Relaxed structures from a DFT study of S on O's site in HfZrO4 (P-1)

They can include metastable forms and reference structures, such as a clean host or a free molecule. Learned potentials proposed many of the starting structures, and made any amorphous part.

A periodic cell (Hf12O47SZr12, charge +3, atomic moments summing to 0.7 μB), relaxed in r2SCAN:
72
Lattice="-6.0065 5.1987 -5.2178 -6.0416 -5.2094 -5.2139 -3.3502 0.0228 10.493" pbc="T T T"
O -8.488 -0.756 -6.91
Zr -10.318 0.125 -6.777
Hf -7.361 -2.382 -6.302
O -9.291 2.037 -6.234
O -10.913 -1.369 -5.305
O -11.555 1.101 -5.291
O -6.292 -3.901 -5.164
O -6.305 1.294 -5.132
O -8.077 -1.831 -4.35
O -7.897 3.378 -4.412
Hf -9.819 -2.829 -4.133
Zr -12.012 -0.191 -3.679
Zr -6.937 -0.236 -3.696
O -8.673 0.763 -3.479
Hf -9.043 2.641 -2.961
O -10.462 -1.357 -2.692
O -5.374 3.889 -2.681
O -5.907 -3.853 -2.581
O -5.329 -1.345 -2.646
O -5.848 1.4 -2.522
O -10.858 1.417 -2.372
O -7.819 4.122 -1.947
O -7.654 -0.856 -1.761
O -12.747 -0.822 -1.761
O -2.434 -0.767 -1.75
Zr -4.188 0.278 -1.617
Zr -9.444 0.068 -1.456
Zr -14.479 0.273 -1.498
Hf -6.593 -2.463 -1.167
O -8.309 1.842 -1.028
Hf -6.415 2.796 -1.046
O -3.083 1.821 -0.856
O -8.262 -3.451 -0.802
S -4.224 -2.3 -0.026
O -10.054 -1.306 -0.03
O -5.359 1.075 0.08
O -10.491 1.273 0.186
O -7.052 -1.73 0.754
O -7.213 3.468 0.773
O -12.381 -1.726 0.895
Hf -8.933 -2.783 1.142
Hf -8.985 2.459 1.093
Zr -0.871 -0.127 1.449
Zr -11.185 -0.181 1.578
Zr -6.171 -0.131 1.664
O -7.726 -4.269 1.818
O -12.951 0.845 1.838
O -2.669 0.825 1.782
O -7.849 0.918 1.798
O -9.571 -1.315 2.548
O -9.535 3.887 2.517
O -4.531 -1.221 2.589
O -10.06 -3.797 2.734
O -10.122 1.421 2.775
O -4.982 1.412 2.755
O -6.834 -0.835 3.518
Zr -3.45 0.305 3.742
Zr -8.572 0.253 3.785
Hf -10.6 2.898 4.141
Hf -5.654 -2.371 4.217
Hf -5.63 2.843 4.199
O -7.339 1.784 4.448
O -7.325 -3.421 4.485
O -4.034 -1.239 5.137
O -9.069 3.988 5.123
O -9.148 -1.244 5.193
O -4.488 1.32 5.379
O -6.317 -1.738 6.141
Hf -8.073 2.441 6.328
Hf -8.06 -2.775 6.372
Zr -5.127 -0.165 6.767
O -6.89 0.907 7.03

A periodic cell (Hf12O47SZr12, charge +6), relaxed in r2SCAN:
72
Lattice="-6.0065 5.1987 -5.2178 -6.0416 -5.2094 -5.2139 -3.3502 0.0228 10.493" pbc="T T T"
O -8.511 -0.802 -6.857
Zr -10.292 0.089 -6.825
Hf -7.372 -2.422 -6.273
O -9.473 2.061 -6.159
O -10.935 -1.254 -5.252
O -11.448 1.34 -5.168
O -6.309 1.346 -5.16
O -6.305 -3.917 -5.133
O -8.074 3.482 -4.444
Hf -9.881 -2.771 -4.122
O -7.998 -1.86 -4.068
Zr -6.889 -0.067 -3.748
Zr -12.079 -0.18 -3.585
O -8.683 0.774 -3.464
Hf -9.006 2.654 -2.877
O -5.469 -1.378 -2.783
O -5.349 3.86 -2.69
O -5.842 -3.952 -2.581
O -10.485 -1.359 -2.634
O -5.895 1.41 -2.517
O -10.871 1.424 -2.36
Hf -7.262 -2.601 -2.138
O -7.787 4.163 -1.936
O -12.822 -0.874 -1.786
O -2.577 -0.857 -1.777
O -7.635 -0.742 -1.586
Zr -4.3 0.223 -1.582
Zr -14.523 0.263 -1.471
Zr -9.448 0.09 -1.392
O -8.314 1.884 -0.993
Hf -6.423 2.821 -1.001
O -3.07 1.749 -0.709
O -8.229 -3.399 -0.598
O -5.13 -1.441 -0.099
O -10.071 -1.336 -0.01
O -5.389 1.256 0.09
S -4.408 -2.756 0.211
O -10.489 1.267 0.206
O -7.242 3.527 0.796
O -12.411 -1.698 0.856
Hf -8.984 2.444 1.116
Hf -9.154 -2.872 1.215
Zr -0.848 -0.212 1.45
Zr -11.174 -0.173 1.582
Zr -6.008 -0.054 1.638
O -7.813 0.824 1.691
O -7.722 -4.15 1.892
O -12.869 0.917 1.899
O -2.474 1.129 2.094
O -9.638 -1.364 2.542
O -4.459 -1.17 2.626
O -9.604 3.874 2.551
O -4.971 1.369 2.726
O -10.148 -3.846 2.78
O -10.084 1.39 2.786
O -6.91 -1.05 3.214
Zr -8.546 0.2 3.712
Zr -3.417 0.28 3.854
Hf -10.662 2.89 4.146
Hf -5.676 -2.386 4.19
Hf -5.658 2.847 4.206
O -7.304 -3.502 4.521
O -7.29 1.674 4.453
O -9.208 -1.23 5.122
O -9.133 3.96 5.138
O -4.052 -1.265 5.174
O -4.556 1.278 5.401
O -6.415 -1.655 6.02
Hf -8.048 -2.786 6.345
Hf -8.049 2.414 6.321
Zr -5.217 -0.226 6.808
O -6.927 0.919 7.112

A periodic cell (Hf12O47SZr12, charge +5, atomic moments summing to 0.7 μB), relaxed in r2SCAN:
72
Lattice="-6.0065 5.1987 -5.2178 -6.0416 -5.2094 -5.2139 -3.3502 0.0228 10.493" pbc="T T T"
O -8.48 -0.803 -6.967
Zr -10.293 -0.008 -6.914
Hf -7.332 -2.387 -6.293
O -9.206 1.854 -6.175
O -10.956 -1.287 -5.303
O -11.298 1.318 -5.221
O -6.295 -3.891 -5.132
O -6.321 1.322 -5.149
O -8.063 3.45 -4.451
O -8.082 -1.786 -4.37
Hf -9.803 -2.806 -4.134
Zr -6.938 -0.191 -3.721
Zr -12.068 -0.249 -3.612
O -8.681 0.824 -3.503
Hf -8.983 2.68 -2.843
O -10.477 -1.351 -2.684
O -5.384 3.847 -2.714
O -5.325 -1.347 -2.579
O -5.898 -3.883 -2.517
O -5.86 1.4 -2.54
O -10.848 1.443 -2.38
O -7.786 4.142 -1.919
O -12.765 -0.841 -1.771
O -7.72 -0.839 -1.827
O -2.512 -0.84 -1.763
Zr -4.178 0.328 -1.656
Zr -9.489 0.087 -1.457
Hf -6.704 -2.387 -1.242
O -8.285 1.823 -1.005
Hf -6.406 2.769 -1.012
O -8.237 -3.494 -0.763
O -3.07 1.838 -0.845
S -4.193 -2.792 0.042
O -10.033 -1.316 -0.031
O -5.347 1.111 0.063
O -10.497 1.271 0.171
O -6.95 -1.724 0.665
O -7.219 3.458 0.799
O -12.394 -1.697 0.863
Hf -9.002 2.445 1.105
Hf -8.931 -2.791 1.159
Zr -0.908 -0.117 1.463
Zr -11.145 -0.188 1.552
Zr -6.155 -0.11 1.648
O -7.679 -4.229 1.842
O -12.926 0.856 1.823
O -7.86 0.897 1.773
O -2.646 0.896 1.825
O -9.549 -1.325 2.545
O -4.497 -1.212 2.525
O -9.543 3.901 2.524
O -10.048 -3.811 2.745
O -10.121 1.43 2.765
O -4.984 1.411 2.755
O -6.831 -0.844 3.475
Zr -8.485 -4.909 3.742
Zr -3.47 0.306 3.741
Zr -8.568 0.253 3.765
Hf -10.581 2.92 4.135
Hf -5.676 -2.36 4.203
Hf -5.624 2.824 4.208
O -7.338 1.776 4.438
O -7.335 -3.422 4.5
O -4.04 -1.252 5.118
O -9.113 3.999 5.139
O -9.135 -1.225 5.211
O -4.48 1.32 5.388
O -6.332 -1.721 6.122
Hf -8.071 2.436 6.3
Hf -8.058 -2.766 6.391
Zr -5.125 -0.185 6.763
O -6.863 0.944 7.032

A periodic cell (Hf12O47SZr12, charge +6), relaxed in r2SCAN:
72
Lattice="-6.0065 5.1987 -5.2178 -6.0416 -5.2094 -5.2139 -3.3502 0.0228 10.493" pbc="T T T"
O -8.553 -0.74 -7.116
Zr -10.398 -0.052 -6.656
O -9.127 1.932 -6.703
Hf -7.503 -2.389 -6.363
Hf -7.138 3.054 -6.147
O -11 -1.352 -5.275
O -6.435 -3.905 -5.171
O -6.293 1.319 -5.213
O -11.227 1.255 -5.139
O -8.154 -1.752 -4.465
O -8.118 3.402 -4.425
Hf -5.093 -2.729 -4.25
Hf -9.854 -2.843 -4.121
Hf -9.899 2.469 -4.023
Zr -12.047 -0.237 -3.659
Zr -7.005 -0.164 -3.718
O -8.725 0.867 -3.524
O -10.483 -1.382 -2.726
O -5.401 -1.374 -2.725
O -5.303 3.796 -2.669
O -5.645 -3.95 -2.616
O -5.835 1.323 -2.547
O -10.964 1.362 -2.487
O -7.661 -0.892 -1.812
O -7.654 4.278 -1.796
O -12.722 -0.842 -1.716
O -2.358 -0.679 -1.643
Zr -9.372 0.153 -1.542
Zr -4.248 0.169 -1.52
Zr -14.421 0.266 -1.449
Hf -6.444 -2.383 -1.075
Hf -6.495 2.724 -1.096
O -3.192 1.844 -0.918
O -8.074 -3.567 -0.752
O -8.247 1.749 -0.817
O -9.971 -1.379 -0.141
O -4.857 -1.303 -0.093
O -10.54 1.178 0.119
O -5.429 1.231 0.121
O -7.178 -1.714 0.795
O -7.246 3.497 0.801
O -12.333 -1.798 0.876
Hf -8.893 2.459 1.033
Hf -8.847 -2.844 1.079
Zr -11.009 -0.452 1.393
Zr -6.064 -0.179 1.542
Zr -0.95 -0.223 1.585
O -2.643 0.873 1.827
O -7.666 -4.229 1.947
O -7.937 0.86 1.887
S -12.006 1.767 2.362
O -9.57 -1.338 2.512
O -4.501 -1.349 2.56
O -10.469 1.621 2.614
O -9.44 3.891 2.626
O -10.048 -3.809 2.727
O -4.965 1.319 2.745
O -6.762 -0.934 3.625
Zr -3.362 0.214 3.743
Zr -8.381 0.18 3.786
Hf -5.539 -2.507 4.132
Hf -5.57 2.767 4.117
O -7.306 1.768 4.449
O -7.255 -3.472 4.766
O -9.234 -1.243 5.139
O -4.209 -1.331 5.24
O -9.023 4.036 5.289
O -4.41 1.27 5.352
Hf -8.016 2.328 6.368
O -6.253 -2.179 6.782
Zr -5.029 -0.071 6.895
O -6.905 0.695 6.951

A periodic cell (Hf12O47SZr12, charge +6), relaxed in r2SCAN:
72
Lattice="-6.0065 5.1987 -5.2178 -6.0416 -5.2094 -5.2139 -3.3502 0.0228 10.493" pbc="T T T"
O -8.55 -0.739 -7.194
Zr -10.321 0.087 -6.603
Hf -7.506 -2.326 -6.283
Hf -7.488 2.733 -6.344
O -9.124 1.727 -6.097
O -6.465 -3.838 -5.194
O -10.964 -1.275 -5.232
O -11.377 1.276 -5.079
O -6.247 1.382 -5.091
O -8.234 -1.631 -4.471
O -7.891 3.476 -4.474
Hf -9.863 -2.821 -4.087
Hf -9.801 2.438 -4.098
Hf -4.788 2.235 -3.976
Zr -12.011 -0.134 -3.68
Zr -7.009 -0.185 -3.648
O -8.687 0.931 -3.37
O -5.499 -3.928 -2.658
O -5.417 -1.346 -2.683
O -10.615 -1.375 -2.639
O -5.272 3.775 -2.629
O -11.001 1.349 -2.446
O -5.874 1.309 -2.433
O -7.727 -0.928 -1.794
O -2.495 -0.827 -1.776
O -7.559 4.345 -1.738
Zr -9.385 0.23 -1.464
Zr -4.254 0.19 -1.458
O -12.654 -0.68 -1.214
Hf -6.461 -2.363 -1.06
Hf -6.463 2.765 -0.998
O -8.121 -3.529 -0.769
O -3.153 1.826 -0.842
O -8.196 1.76 -0.719
O -4.868 -1.289 -0.073
O -10.017 -1.344 -0.025
S -13.019 -0.447 0.243
O -10.499 1.23 0.181
O -5.38 1.269 0.18
O -7.186 -1.734 0.796
O -12.373 -1.694 0.916
Hf -8.875 -2.812 1.036
O -7.188 3.5 0.972
Hf -8.867 2.44 1.16
Zr -6.016 -0.235 1.57
Zr -0.911 -0.143 1.62
Zr -10.72 -0.198 1.687
O -2.575 0.923 1.848
O -7.778 -4.304 1.913
O -7.763 0.842 1.871
O -4.386 -1.379 2.547
O -9.421 -1.372 2.611
O -10.257 -3.732 2.651
O -4.88 1.288 2.743
O -9.539 3.904 2.669
O -10.011 1.375 2.793
Zr -8.822 -4.749 3.58
O -6.679 -0.859 3.579
Zr -3.319 0.137 3.759
Zr -8.346 0.292 3.822
Hf -5.415 2.609 4.14
Hf -5.583 -2.449 4.218
O -7.4 -3.506 4.523
O -7.253 1.87 4.497
O -4.048 -1.323 5.211
O -9.207 -1.174 5.203
O -4.456 1.238 5.328
O -8.488 4.345 5.407
O -6.339 -1.938 6.212
Hf -8.23 -2.603 6.262
Zr -5.216 -0.276 6.766
O -6.941 0.799 7.019

A periodic cell (Hf12O47SZr12, charge +5, atomic moments summing to 0.8 μB), relaxed in r2SCAN:
72
Lattice="-6.0065 5.1987 -5.2178 -6.0416 -5.2094 -5.2139 -3.3502 0.0228 10.493" pbc="T T T"
O -8.53 -0.742 -7.183
Zr -10.299 0.134 -6.607
Hf -7.482 -2.331 -6.299
Hf -7.417 2.81 -6.286
O -9.1 1.732 -6.074
O -10.945 -1.254 -5.255
O -6.376 -3.83 -5.178
O -11.406 1.28 -5.081
O -6.262 1.321 -5.088
O -8.203 -1.636 -4.466
O -8.103 3.475 -4.408
Hf -4.888 -2.587 -4.182
Hf -9.857 -2.807 -4.089
Hf -9.828 2.44 -4.12
Hf -4.786 2.366 -4.084
Zr -12.026 -0.117 -3.675
Zr -7.007 -0.146 -3.671
O -8.711 0.914 -3.375
O -5.413 -1.291 -2.7
O -5.255 3.873 -2.707
O -5.532 -3.866 -2.618
O -10.613 -1.354 -2.632
O -5.865 1.392 -2.468
O -11.005 1.362 -2.429
O -7.705 -0.906 -1.783
O -2.508 -0.813 -1.788
O -7.564 4.343 -1.776
Zr -9.358 0.244 -1.467
Zr -4.262 0.243 -1.488
O -12.699 -0.662 -1.284
Hf -6.464 -2.357 -1.061
Hf -6.454 2.808 -1.024
O -3.129 1.83 -0.829
O -8.119 -3.526 -0.74
O -8.17 1.778 -0.741
O -4.903 -1.265 -0.102
O -9.98 -1.311 -0.017
S -12.832 -0.084 0.186
O -10.444 1.274 0.18
O -5.376 1.292 0.167
O -7.189 -1.752 0.823
O -12.377 -1.614 0.849
O -7.18 3.513 0.958
Hf -8.873 -2.847 1.095
Hf -8.867 2.449 1.142
Zr -6.024 -0.22 1.549
Zr -0.903 -0.2 1.532
Zr -10.718 -0.199 1.677
O -2.566 0.947 1.832
O -7.789 0.836 1.85
O -7.79 -4.328 1.979
O -4.428 -1.357 2.539
O -9.605 3.896 2.541
O -9.429 -1.402 2.623
O -10.246 -3.777 2.693
O -4.895 1.319 2.752
O -10.016 1.391 2.806
O -6.726 -0.892 3.549
Zr -8.879 -4.913 3.653
Zr -3.298 0.186 3.724
Zr -8.371 0.299 3.821
Hf -5.513 -2.374 4.185
Hf -5.426 2.67 4.183
O -7.256 1.868 4.458
O -7.264 -3.678 4.631
O -4.037 -1.282 5.161
O -9.191 -1.198 5.187
O -9.162 3.998 5.169
O -4.452 1.274 5.343
O -6.366 -1.88 6.144
Zr -5.243 -0.224 6.742
O -6.941 0.883 7.004

A periodic cell (Hf12O47SZr12, charge +4), relaxed in r2SCAN:
72
Lattice="-6.0065 5.1987 -5.2178 -6.0416 -5.2094 -5.2139 -3.3502 0.0228 10.493" pbc="T T T"
O -8.533 -0.771 -7.154
Zr -10.301 0.102 -6.582
Hf -7.466 -2.372 -6.296
Hf -7.43 2.775 -6.275
O -9.123 1.689 -6.034
O -10.937 -1.286 -5.233
O -6.381 -3.89 -5.131
O -11.43 1.242 -5.053
O -6.276 1.25 -5.076
O -8.192 -1.685 -4.444
O -8.138 3.438 -4.371
Hf -4.866 -2.645 -4.179
Hf -9.855 -2.838 -4.067
Hf -4.801 2.328 -4.081
Hf -9.844 2.401 -4.088
Zr -7.005 -0.196 -3.654
Zr -12.036 -0.152 -3.631
O -8.71 0.871 -3.36
O -5.41 -1.33 -2.692
O -5.275 3.837 -2.693
O -5.531 -3.895 -2.584
O -10.599 -1.386 -2.612
O -10.989 1.344 -2.41
O -5.866 1.357 -2.449
O -2.526 -0.853 -1.759
O -7.694 -0.928 -1.749
O -7.566 4.325 -1.744
Zr -4.266 0.211 -1.473
Zr -9.352 0.228 -1.443
O -12.703 -0.67 -1.274
Hf -6.469 -2.393 -1.039
Hf -6.452 2.783 -1.005
O -3.126 1.796 -0.813
O -8.14 -3.534 -0.721
O -8.152 1.757 -0.729
O -4.915 -1.299 -0.083
O -9.991 -1.325 -0.005
O -10.397 1.282 0.196
O -5.372 1.26 0.187
S -12.876 -0.099 0.261
O -7.189 -1.789 0.862
O -12.418 -1.652 0.902
O -7.163 3.471 0.978
Hf -8.88 -2.881 1.145
Hf -8.871 2.43 1.168
Zr -0.915 -0.251 1.541
Zr -10.755 -0.21 1.649
Zr -6.029 -0.246 1.576
O -7.787 0.817 1.869
O -2.577 0.91 1.851
O -7.806 -4.39 1.97
O -9.453 -1.427 2.629
O -4.436 -1.374 2.558
O -9.596 3.86 2.575
O -10.208 -3.828 2.753
O -4.903 1.305 2.782
O -10.035 1.357 2.816
O -6.715 -0.883 3.579
Zr -8.798 -4.971 3.755
Zr -3.306 0.169 3.751
Zr -8.395 0.257 3.824
Hf -5.529 -2.4 4.215
Hf -5.449 2.668 4.207
O -7.282 -3.55 4.548
O -7.271 1.829 4.475
O -9.184 -1.254 5.2
O -4.03 -1.282 5.192
O -9.245 3.886 5.174
O -4.469 1.273 5.381
O -6.338 -1.914 6.204
Zr -5.21 -0.244 6.793
O -6.931 0.858 7.03

A periodic cell (Hf12O47SZr12, charge +3, atomic moments summing to 0.8 μB), relaxed in r2SCAN:
72
Lattice="-6.0065 5.1987 -5.2178 -6.0416 -5.2094 -5.2139 -3.3502 0.0228 10.493" pbc="T T T"
O -8.525 -0.791 -7.121
Zr -10.308 0.125 -6.604
Hf -7.418 -2.4 -6.312
Hf -7.432 2.793 -6.303
O -9.123 1.706 -6.065
O -10.932 -1.284 -5.268
O -6.314 -3.888 -5.146
O -11.42 1.263 -5.056
O -6.276 1.256 -5.097
O -8.151 -1.695 -4.452
O -8.152 3.464 -4.409
Hf -9.842 -2.816 -4.094
Hf -4.859 -2.617 -4.135
Hf -9.858 2.405 -4.109
Hf -4.781 2.355 -4.11
Zr -7.001 -0.181 -3.678
Zr -12.057 -0.205 -3.619
O -8.694 0.897 -3.39
O -10.483 -1.352 -2.661
O -5.394 -1.289 -2.696
O -5.285 3.877 -2.721
O -5.604 -3.836 -2.537
O -5.857 1.384 -2.481
O -10.974 1.367 -2.413
O -12.836 -0.942 -1.755
O -7.679 -0.902 -1.775
O -2.535 -0.848 -1.785
O -7.6 4.337 -1.802
Zr -14.655 0.127 -1.507
Zr -9.356 0.233 -1.47
Zr -4.261 0.243 -1.485
Hf -6.471 2.819 -1.053
Hf -6.466 -2.376 -1.044
O -8.156 1.751 -0.759
O -3.091 1.791 -0.816
O -8.142 -3.507 -0.742
O -4.911 -1.277 -0.093
O -10.015 -1.29 -0.037
O -10.407 1.299 0.19
O -5.372 1.283 0.158
S -13.007 0.194 0.497
O -7.217 -1.728 0.83
O -7.207 3.515 0.83
O -12.431 -1.57 0.886
Hf -8.902 -2.861 1.126
Hf -8.87 2.432 1.137
Zr -0.919 -0.231 1.501
Zr -10.804 -0.216 1.63
Zr -6.028 -0.221 1.553
O -2.584 0.928 1.827
O -7.769 -4.3 1.934
O -7.755 0.882 1.881
O -4.436 -1.342 2.536
O -9.606 3.855 2.537
O -9.469 -1.413 2.604
O -10.149 -3.853 2.753
O -10.04 1.354 2.798
O -4.921 1.357 2.763
O -6.739 -0.917 3.529
Zr -3.321 0.235 3.731
Zr -8.399 0.268 3.814
Hf -5.52 2.798 4.149
Hf -5.483 -2.351 4.197
O -7.244 1.76 4.53
O -7.191 -3.591 4.615
O -9.242 3.868 5.15
O -9.154 -1.254 5.184
O -4.017 -1.247 5.161
O -4.476 1.311 5.368
O -6.345 -1.84 6.165
Zr -5.194 -0.188 6.779
O -6.9 0.919 7.061

A periodic cell (Hf12O47SZr12, charge +3, atomic moments summing to 0.8 μB), relaxed in r2SCAN:
72
Lattice="-6.0065 5.1987 -5.2178 -6.0416 -5.2094 -5.2139 -3.3502 0.0228 10.493" pbc="T T T"
O -8.592 -0.805 -7.144
Zr -10.391 0.064 -6.638
Hf -7.471 -2.387 -6.375
O -9.068 1.675 -6.167
O -10.957 -1.331 -5.289
O -6.42 -3.956 -5.177
O -11.38 1.238 -5.106
O -6.214 1.285 -5.105
O -8.126 -1.749 -4.461
O -8.09 3.372 -4.453
Hf -5.058 -2.769 -4.248
Hf -9.832 -2.854 -4.109
Hf -9.845 2.392 -4.14
Zr -12.062 -0.258 -3.654
Zr -6.968 -0.176 -3.721
O -8.696 0.855 -3.461
O -5.404 -1.357 -2.754
O -10.468 -1.387 -2.705
O -5.288 3.843 -2.718
O -5.757 -3.933 -2.582
O -10.966 1.329 -2.464
O -5.822 1.348 -2.504
O -12.776 -0.913 -1.767
O -7.661 -0.902 -1.814
O -7.627 4.27 -1.813
O -2.437 -0.78 -1.724
Zr -14.484 0.198 -1.456
Zr -9.357 0.185 -1.514
Zr -4.245 0.203 -1.52
Hf -6.473 -2.398 -1.093
Hf -6.486 2.752 -1.069
O -3.127 1.802 -0.87
O -8.136 -3.535 -0.787
O -8.195 1.708 -0.776
O -9.972 -1.304 -0.094
O -4.871 -1.321 -0.141
O -5.361 1.238 0.13
O -10.498 1.252 0.181
O -7.184 -1.746 0.783
O -12.34 -1.642 0.841
O -7.228 3.472 0.809
Hf -8.869 -2.841 1.09
Hf -8.877 2.359 1.14
Zr -10.96 -0.305 1.531
Zr -0.953 -0.294 1.496
Zr -5.987 -0.246 1.535
O -2.633 0.839 1.787
O -7.67 0.859 1.84
O -7.725 -4.289 1.906
S -12.264 2.257 2.31
O -9.549 -1.399 2.515
O -4.416 -1.401 2.51
O -9.533 3.834 2.545
O -10.07 -3.85 2.747
O -9.889 1.28 2.796
O -4.911 1.319 2.765
O -6.734 -0.988 3.504
Zr -3.346 0.184 3.73
Zr -8.378 0.231 3.767
Hf -5.547 -2.478 4.145
Hf -10.589 2.813 4.184
Hf -5.532 2.812 4.156
O -7.226 1.738 4.486
O -7.27 -3.588 4.696
O -9.203 -1.263 5.107
O -4.113 -1.3 5.166
O -9.089 3.936 5.174
O -4.425 1.295 5.365
O -6.383 -1.849 6.241
Hf -7.993 2.401 6.361
Zr -5.05 -0.1 6.822
O -6.854 0.842 7.023

A periodic cell (Hf12O47SZr12, charge +2), relaxed in r2SCAN:
72
Lattice="-6.0065 5.1987 -5.2178 -6.0416 -5.2094 -5.2139 -3.3502 0.0228 10.493" pbc="T T T"
O -8.622 -0.824 -7.133
Zr -10.4 0.103 -6.614
Hf -7.489 -2.37 -6.361
Hf -7.368 2.776 -6.31
O -9.048 1.548 -5.967
O -10.977 -1.314 -5.276
O -6.437 -3.951 -5.152
O -11.439 1.244 -5.086
O -6.239 1.289 -5.084
O -8.155 -1.726 -4.446
O -8.139 3.401 -4.431
Hf -5.061 -2.755 -4.221
Hf -9.855 -2.843 -4.097
Hf -9.864 2.358 -4.126
Zr -6.989 -0.164 -3.702
Zr -12.098 -0.25 -3.637
O -8.688 0.887 -3.367
O -10.496 -1.378 -2.688
O -5.434 -1.333 -2.746
O -5.312 3.86 -2.714
O -5.796 -3.912 -2.55
O -10.998 1.321 -2.459
O -5.839 1.364 -2.488
O -12.818 -0.913 -1.758
O -7.687 -0.906 -1.79
O -7.65 4.279 -1.8
O -2.446 -0.737 -1.7
Zr -9.379 0.198 -1.484
Zr -4.256 0.202 -1.508
Zr -14.538 0.196 -1.446
Hf -6.501 -2.392 -1.081
Hf -6.499 2.767 -1.061
O -3.151 1.82 -0.855
O -8.178 -3.518 -0.774
O -8.189 1.707 -0.752
O -10.012 -1.3 -0.074
O -4.898 -1.326 -0.134
O -5.377 1.246 0.145
O -10.487 1.257 0.155
O -7.215 -1.744 0.808
O -12.384 -1.622 0.843
O -7.247 3.475 0.822
Hf -8.913 -2.83 1.11
Hf -8.902 2.37 1.148
Zr -11.027 -0.259 1.545
Zr -0.973 -0.286 1.503
Zr -6.012 -0.241 1.544
O -2.652 0.856 1.8
O -7.778 -4.304 1.897
O -7.691 0.871 1.852
S -12.297 2.135 2.207
O -9.585 -1.374 2.528
O -4.447 -1.397 2.518
O -9.582 3.836 2.54
O -10.109 -3.837 2.756
O -9.895 1.301 2.816
O -4.935 1.33 2.777
O -6.753 -0.962 3.509
Zr -3.372 0.194 3.743
Zr -8.411 0.244 3.785
Hf -5.578 -2.466 4.142
Hf -5.561 2.824 4.172
O -7.247 1.743 4.502
O -7.328 -3.566 4.635
O -9.224 -1.251 5.121
O -4.107 -1.29 5.157
O -9.148 3.924 5.171
O -4.464 1.298 5.383
O -6.354 -1.9 6.156
Hf -8.033 2.41 6.365
Zr -5.091 -0.122 6.828
O -6.89 0.836 7.025

A periodic cell (Hf12O47SZr12, charge +2), relaxed in r2SCAN:
72
Lattice="-6.0065 5.1987 -5.2178 -6.0416 -5.2094 -5.2139 -3.3502 0.0228 10.493" pbc="T T T"
O -8.495 -0.747 -7.105
Zr -10.298 0.163 -6.662
Hf -7.41 -2.383 -6.346
Hf -7.417 2.847 -6.332
O -9.132 1.759 -6.118
O -10.92 -1.249 -5.305
O -6.364 -3.877 -5.145
O -11.419 1.293 -5.097
O -6.305 1.277 -5.124
O -8.145 -1.703 -4.461
O -8.148 3.474 -4.428
Hf -9.846 -2.795 -4.132
Hf -9.866 2.429 -4.139
Hf -4.821 2.351 -4.114
Zr -12.051 -0.197 -3.662
Zr -7.007 -0.181 -3.703
O -8.718 0.902 -3.431
O -10.467 -1.334 -2.694
O -5.399 -1.282 -2.728
O -5.331 3.866 -2.716
O -5.656 -3.815 -2.553
O -5.883 1.382 -2.506
O -11.002 1.377 -2.433
O -12.845 -0.991 -1.863
O -7.689 -0.87 -1.79
O -2.533 -0.801 -1.788
O -7.625 4.371 -1.82
Zr -14.537 0.203 -1.486
Zr -9.375 0.269 -1.494
Zr -4.272 0.258 -1.516
Hf -6.476 -2.362 -1.08
Hf -6.477 2.849 -1.089
O -3.108 1.831 -0.864
O -8.177 -3.466 -0.787
O -8.166 1.783 -0.807
O -10.062 -1.253 -0.058
O -4.924 -1.251 -0.12
O -5.382 1.309 0.125
O -10.402 1.357 0.164
S -12.985 0.084 0.61
O -7.227 -1.708 0.814
O -7.206 3.538 0.765
O -12.506 -1.566 0.957
Hf -8.913 -2.84 1.11
Hf -8.882 2.491 1.104
Zr -6.045 -0.191 1.527
Zr -0.925 -0.201 1.479
Zr -10.8 -0.141 1.611
O -7.777 0.916 1.839
O -2.626 0.92 1.783
O -7.77 -4.302 1.861
O -4.46 -1.331 2.502
O -9.599 3.895 2.522
O -9.468 -1.379 2.575
O -10.123 -3.825 2.738
O -4.938 1.392 2.735
O -10.035 1.402 2.777
O -6.704 -0.795 3.515
Zr -3.349 0.246 3.708
Zr -8.405 0.297 3.79
Hf -5.537 2.819 4.113
Hf -5.57 -2.352 4.184
O -7.38 -3.304 4.447
O -7.265 1.797 4.524
O -4.038 -1.212 5.137
O -9.225 3.906 5.136
O -9.17 -1.215 5.165
O -4.496 1.343 5.351
O -6.327 -1.828 6.18
Hf -8.2 -2.614 6.286
Zr -5.174 -0.166 6.771
O -6.916 0.924 7.034
